Relaxed surfaces of Ti2MoFe6 (P3m1)

Miller indices refer to the conventional cell with roughly a = 4.8 Å, c = 23.6 Å. A slab's termination, or an adsorbate's site, needn't be the most stable one. Unless it was free, the lattice is the bulk crystal's, which may come from another functional.

A (0001) slab (24 Fe, 4 Mo and 8 Ti atoms, net moment 49.1 μB), relaxed in r2SCAN with the first 22 atoms held:
36
Lattice="4.8172 0 0 -2.4086 4.1718 0 0 0 37.7268" pbc="T T F"
Fe 2.409 0.002 12.714
Fe 1.206 2.085 12.714
Fe 3.611 2.085 12.714
Ti 0 0 14.181
Fe 2.409 1.391 14.678
Ti 0 2.781 15.218
Fe 1.203 0.695 16.633
Fe 3.614 0.695 16.633
Fe 2.409 2.782 16.633
Mo 0 2.781 18.202
Fe 0 0 18.582
Mo 2.409 1.391 19.081
Fe 0 1.409 20.555
Fe -1.188 3.467 20.555
Fe 1.188 3.467 20.555
Mo 2.409 1.391 21.982
Fe 0 0 22.519
Ti 0 2.781 22.936
Fe 1.206 0.696 24.481
Fe 3.611 0.696 24.481
Fe 2.409 2.779 24.481
Ti 0 2.781 25.934
Ti 2.409 1.391 7.599
Fe 0 1.377 8.757
Fe -1.216 3.484 8.757
Fe 1.216 3.484 8.757
Mo 2.409 1.391 10.264
Fe 0 2.781 10.737
Ti 0 0 11.186
Fe 2.409 1.391 26.47
Ti 0 0 26.906
Fe -1.203 2.086 28.434
Fe 1.203 2.086 28.434
Fe 0 4.171 28.434
Ti 0 0 29.766
Fe 0 2.781 30.342

A (0001) slab (24 Fe, 4 Mo and 8 Ti atoms, net moment 51.7 μB), relaxed in r2SCAN with the first 20 atoms held:
36
Lattice="4.8172 0 0 -2.4086 4.1718 0 0 0 36.7387" pbc="T T F"
Ti 0 0 12.795
Fe 0 2.781 13.246
Ti 2.409 1.391 13.803
Fe 0 1.373 15.218
Fe -1.219 3.485 15.218
Fe 1.219 3.485 15.218
Mo 2.409 1.391 16.711
Fe 0 2.781 17.201
Ti 0 0 17.618
Fe 2.409 0.002 19.167
Fe 1.206 2.085 19.167
Fe 3.611 2.085 19.167
Ti 0 0 20.634
Fe 2.409 1.391 21.131
Ti 0 2.781 21.671
Fe 1.203 0.695 23.086
Fe 3.614 0.695 23.086
Fe 2.409 2.782 23.086
Mo 0 2.781 24.655
Fe 0 0 25.035
Fe 1.189 0.687 7.397
Fe 3.628 0.687 7.397
Fe 2.409 2.798 7.397
Ti 0 2.781 8.73
Fe 2.409 1.391 9.314
Ti 0 0 9.819
Fe -1.203 2.087 11.282
Fe 1.203 2.087 11.282
Fe 0 4.17 11.282
Mo 2.409 1.391 25.54
Fe 0 1.403 27.015
Fe -1.194 3.47 27.015
Fe 1.194 3.47 27.015
Mo 2.409 1.391 28.329
Fe 0 0 29.054
Ti 0 2.781 29.231
